Relaxed structures: P63mc Ru7B3(0001) on P-3m1 AgScSe2(0001)

1 cell of Ru7B3(0001) on 4 of AgScSe2(0001), with [2-1-10] along [11-20]; the film is strained by +4.2% and +4.2% in the plane and −3.2% along its normal. The learned potential PET-MAD placed the film on the substrate, for up to three pairs of terminations. DFT then relaxed up to 6 Å on each side of the interface, with the rest of the substrate held and the rest of the film rigid, and the same atoms of each slab alone.

The interface (16 Ag, 15 B, 35 Ru, 16 Sc and 32 Se atoms), relaxed in r2SCAN+rVV10:
114
Lattice="-7.7702 0 0 3.8851 -6.7291 0 0 0 50.4" pbc="T T F"
Ag 1.921 -3.366 6.904
Ag -0.022 -0.001 6.904
Se -3.848 -4.459 8.232
Se -0.033 -4.499 8.235
Se -5.79 -1.094 8.232
Se -1.976 -1.135 8.235
Sc 0.041 -6.698 9.736
Sc -1.901 -3.333 9.736
Sc 1.905 -3.381 9.828
Sc -0.037 -0.017 9.828
Se -1.936 -5.601 11.267
Se 1.942 -5.605 11.338
Se -3.878 -2.237 11.267
Se 0 -2.241 11.338
Ag -1.942 -3.365 13.067
Ag 1.942 -3.365 13.067
Ag -3.885 0 13.067
Ag 0 0 13.067
Se -3.885 -4.486 14.824
Se 0 -4.486 14.824
Se -5.828 -1.121 14.824
Se -1.942 -1.121 14.824
Sc -1.942 -3.365 16.362
Sc 1.942 -3.365 16.362
Sc -3.885 0 16.362
Sc 0 0 16.362
Se -1.942 -5.608 17.9
Se 1.942 -5.608 17.9
Se -3.885 -2.243 17.9
Se 0 -2.243 17.9
Ag -1.942 -3.365 19.658
Ag 1.942 -3.365 19.658
Ag -3.885 0 19.658
Ag 0 0 19.658
Se -3.885 -4.486 21.415
Se 0 -4.486 21.415
Se -5.828 -1.121 21.415
Se -1.942 -1.121 21.415
Sc -1.942 -3.365 22.953
Sc 1.942 -3.365 22.953
Sc -3.885 0 22.953
Sc 0 0 22.953
Se -1.942 -5.608 24.491
Se 1.942 -5.608 24.491
Se -3.885 -2.243 24.491
Se 0 -2.243 24.491
Ag -1.942 -3.365 26.249
Ag 1.942 -3.365 26.249
Ag -3.885 0 26.249
Ag 0 0 26.249
Se -0.027 -4.5 27.934
Se -3.874 -4.513 28.004
Se -5.847 -1.096 28.005
Se -1.89 -1.089 28.031
Sc 0.017 -6.704 29.505
Sc -1.913 -3.36 29.504
Sc 1.85 -3.416 29.47
Sc -3.845 -6.705 29.617
Se -3.989 -2.302 30.751
Se 2 -5.564 31.117
Se 0.064 -2.213 31.116
Se -1.914 -5.59 31.184
Ag -2.312 -2.919 32.533
Ag -3.684 -0.541 32.534
Ru -1.187 -5.172 33.649
Ru 1.681 -5.124 33.626
Ru 0.287 -2.71 33.625
Ru -3.597 -6.559 34.05
B -5.713 -3.297 34.646
B 0.301 -6.332 34.725
B -1.449 -3.302 34.724
Ru -3.616 -3.876 34.78
Ru -5.166 -1.194 34.78
Ru -2.066 -1.192 34.795
Ru 0.272 -4.327 35.805
Ru -2.045 -5.669 35.924
Ru 2.587 -5.665 35.896
Ru 0.273 -1.656 35.895
Ru -5.113 -2.953 36.83
Ru -2.115 -2.951 36.839
Ru -3.616 -0.353 36.838
B -3.619 -4.608 36.977
B -5.8 -0.833 36.975
B -1.422 -0.82 36.982
Ru -3.612 -6.573 38.148
Ru -1.211 -5.187 38.21
Ru 1.765 -5.18 38.202
Ru 0.27 -2.609 38.199
Ru -3.602 -3.747 38.991
Ru -5.059 -1.261 38.991
Ru -2.182 -1.244 38.99
B 0.281 -6.275 39.294
B -1.422 -3.359 39.292
B -5.813 -3.343 39.291
Ru -2.095 -5.697 40.466
Ru 2.643 -5.692 40.466
Ru 0.271 -4.327 40.49
Ru 0.267 -1.596 40.465
Ru -5.074 -2.928 41.254
Ru -2.153 -2.925 41.254
Ru -3.617 -0.403 41.254
B -3.611 -4.623 41.472
B -5.815 -0.819 41.47
B -1.415 -0.811 41.476
Ru -3.611 -6.571 42.664
Ru -1.254 -5.209 42.829
Ru 1.799 -5.211 42.831
Ru 0.271 -2.564 42.83
Ru -3.613 -3.777 43.328
Ru -5.083 -1.238 43.33
Ru -2.149 -1.242 43.331
B 0.272 -6.423 43.491
B -5.684 -3.281 43.488
B -1.54 -3.282 43.489

The strained slab of P63mc Ru7B3(0001) alone (15 B and 35 Ru atoms), relaxed in r2SCAN+rVV10:
50
Lattice="-7.7702 0 0 3.8851 -6.7291 0 0 0 23.04" pbc="T T F"
Ru -1.128 -5.138 6.636
Ru 1.662 -5.137 6.637
Ru 0.266 -2.721 6.635
Ru -3.62 -6.574 7.025
B 0.266 -6.435 7.532
B -5.683 -3.279 7.532
B -1.554 -3.282 7.533
Ru -3.619 -3.904 7.666
Ru -5.191 -1.181 7.668
Ru -2.047 -1.182 7.666
Ru 0.267 -4.332 8.723
Ru -2.039 -5.663 8.86
Ru 2.573 -5.664 8.861
Ru 0.265 -1.67 8.86
Ru -5.114 -2.954 9.725
Ru -2.125 -2.951 9.725
Ru -3.619 -0.362 9.725
B -3.618 -4.607 9.889
B -5.799 -0.831 9.888
B -1.438 -0.83 9.89
Ru -3.618 -6.575 11.054
Ru -1.193 -5.182 11.134
Ru 1.732 -5.173 11.134
Ru 0.263 -2.644 11.133
Ru -3.607 -3.753 11.914
Ru -5.064 -1.267 11.914
Ru -2.187 -1.25 11.913
B 0.276 -6.281 12.217
B -1.427 -3.365 12.215
B -5.818 -3.349 12.214
Ru -2.1 -5.703 13.389
Ru 2.638 -5.698 13.388
Ru 0.266 -4.332 13.412
Ru 0.262 -1.602 13.388
Ru -5.079 -2.934 14.177
Ru -2.158 -2.931 14.177
Ru -3.622 -0.409 14.177
B -3.616 -4.629 14.395
B -5.82 -0.825 14.393
B -1.42 -0.817 14.399
Ru -3.616 -6.577 15.587
Ru -1.259 -5.215 15.752
Ru 1.794 -5.217 15.754
Ru 0.266 -2.57 15.753
Ru -3.618 -3.783 16.25
Ru -5.088 -1.244 16.253
Ru -2.154 -1.248 16.254
B 0.267 -6.429 16.414
B -5.689 -3.287 16.411
B -1.545 -3.288 16.412

The interface (16 Ag, 15 B, 35 Ru, 16 Sc and 32 Se atoms), relaxed in r2SCAN+rVV10:
114
Lattice="-7.7702 0 0 3.8851 -6.7291 0 0 0 50.4" pbc="T T F"
Ag 1.921 -3.366 6.789
Ag -0.022 -0.001 6.789
Se -3.848 -4.459 8.117
Se -0.033 -4.499 8.12
Se -5.79 -1.094 8.117
Se -1.976 -1.135 8.12
Sc 0.041 -6.698 9.621
Sc -1.901 -3.333 9.621
Sc 1.905 -3.381 9.713
Sc -0.037 -0.017 9.713
Se -1.936 -5.601 11.152
Se 1.942 -5.605 11.223
Se -3.878 -2.237 11.152
Se 0 -2.241 11.223
Ag -1.942 -3.365 12.951
Ag 1.942 -3.365 12.951
Ag -3.885 0 12.951
Ag 0 0 12.951
Se -3.885 -4.486 14.709
Se 0 -4.486 14.709
Se -5.828 -1.121 14.709
Se -1.942 -1.121 14.709
Sc -1.942 -3.365 16.247
Sc 1.942 -3.365 16.247
Sc -3.885 0 16.247
Sc 0 0 16.247
Se -1.942 -5.608 17.785
Se 1.942 -5.608 17.785
Se -3.885 -2.243 17.785
Se 0 -2.243 17.785
Ag -1.942 -3.365 19.542
Ag 1.942 -3.365 19.542
Ag -3.885 0 19.542
Ag 0 0 19.542
Se -3.885 -4.486 21.3
Se 0 -4.486 21.3
Se -5.828 -1.121 21.3
Se -1.942 -1.121 21.3
Sc -1.942 -3.365 22.838
Sc 1.942 -3.365 22.838
Sc -3.885 0 22.838
Sc 0 0 22.838
Se -1.942 -5.608 24.376
Se 1.942 -5.608 24.376
Se -3.885 -2.243 24.376
Se 0 -2.243 24.376
Ag -1.942 -3.365 26.133
Ag 1.942 -3.365 26.133
Ag -3.885 0 26.133
Ag 0 0 26.133
Se -3.9 -4.51 27.866
Se -0.029 -4.481 27.898
Se -5.828 -1.133 27.885
Se -1.94 -1.115 27.864
Sc 0.023 -6.698 29.427
Sc 1.915 -3.42 29.428
Sc -2.007 -3.34 29.386
Sc 0.009 -0.021 29.398
Se -4.03 -2.172 30.782
Se -1.977 -5.667 30.969
Se 2.044 -5.682 31.007
Se 0.019 -2.21 30.967
Ag -2.373 -3.149 32.352
Ag 0.178 -4.621 32.604
Ru -2.31 -6.035 33.604
Ru 2.604 -6.023 33.637
Ru 0.156 -1.762 33.602
B -3.773 -4.375 33.805
B -5.443 -1.379 33.805
B -2.014 -1.326 33.803
Ru 0.148 -6.647 34.525
Ru 1.913 -3.586 34.526
Ru -1.419 -3.702 34.708
Ru -3.66 -2.409 34.804
B -1.474 -5.62 35.707
B 1.839 -5.584 35.66
Ru -3.7 -5.225 35.736
B 0.213 -2.696 35.708
Ru -1.242 -0.966 35.735
Ru -6.2 -0.943 35.724
Ru 0.191 -4.633 36.808
Ru -5.244 -3.254 36.951
Ru -2.196 -3.255 37.005
Ru -3.719 -0.614 36.95
Ru -2.2 -5.988 37.85
Ru 2.519 -5.978 37.827
Ru 0.171 -1.886 37.85
B -3.731 -4.336 38.038
B -5.409 -1.399 38.029
B -2.026 -1.384 38.036
Ru 0.158 -6.268 39.234
Ru -1.268 -3.79 39.236
Ru 1.594 -3.79 39.234
Ru -3.722 -2.371 39.197
Ru -3.727 -5.18 40.024
Ru -6.154 -0.966 40.023
Ru -1.295 -0.972 40.023
B -1.563 -5.609 40.367
B 1.883 -5.613 40.364
B 0.162 -2.626 40.366
Ru 0.161 -4.617 41.428
Ru -5.056 -3.141 41.5
Ru -2.393 -3.143 41.506
Ru -3.727 -0.839 41.498
Ru -2.274 -6.018 42.306
Ru 2.591 -6.02 42.304
Ru 0.162 -1.81 42.303
B -3.729 -4.406 42.84
B -5.487 -1.355 42.841
B -1.962 -1.356 42.841
Ru 0.162 -6.115 43.547
Ru 1.457 -3.873 43.548
Ru -1.125 -3.875 43.552
Ru -3.729 -2.369 43.612

The strained slab of P63mc Ru7B3(0001) alone (15 B and 35 Ru atoms), relaxed in r2SCAN+rVV10:
50
Lattice="-7.7702 0 0 3.8851 -6.7291 0 0 0 23.04" pbc="T T F"
Ru -2.359 -6.073 6.627
Ru 2.669 -6.074 6.626
Ru 0.154 -1.717 6.626
B -3.732 -4.355 6.661
B -5.441 -1.392 6.661
B -2.022 -1.391 6.661
Ru 0.154 -6.602 7.307
Ru -1.56 -3.631 7.31
Ru 1.866 -3.631 7.307
Ru -3.732 -2.38 7.631
B -1.495 -5.575 8.528
B 1.8 -5.573 8.526
B 0.154 -2.719 8.527
Ru -3.733 -5.168 8.653
Ru -6.147 -0.986 8.652
Ru -1.317 -0.985 8.653
Ru 0.152 -4.622 9.616
Ru -5.293 -3.28 9.757
Ru -2.172 -3.28 9.758
Ru -3.733 -0.578 9.757
Ru -2.209 -5.985 10.677
Ru 2.514 -5.987 10.678
Ru 0.153 -1.897 10.678
B -3.733 -4.312 10.862
B -5.405 -1.413 10.861
B -2.058 -1.413 10.859
Ru -3.73 -2.379 12.017
Ru 0.151 -6.276 12.054
Ru -1.276 -3.798 12.055
Ru 1.587 -3.798 12.054
Ru -3.735 -5.188 12.844
Ru -6.162 -0.975 12.843
Ru -1.302 -0.98 12.843
B -1.571 -5.617 13.187
B 1.875 -5.621 13.184
B 0.155 -2.634 13.185
Ru 0.154 -4.625 14.248
Ru -2.4 -3.151 14.326
Ru -5.063 -3.15 14.32
Ru -3.734 -0.847 14.318
Ru -2.281 -6.026 15.126
Ru 2.583 -6.029 15.124
Ru 0.155 -1.818 15.123
B -3.736 -4.414 15.66
B -5.494 -1.363 15.661
B -1.97 -1.364 15.66
Ru 0.155 -6.123 16.367
Ru -1.132 -3.884 16.372
Ru 1.45 -3.881 16.368
Ru -3.736 -2.377 16.432
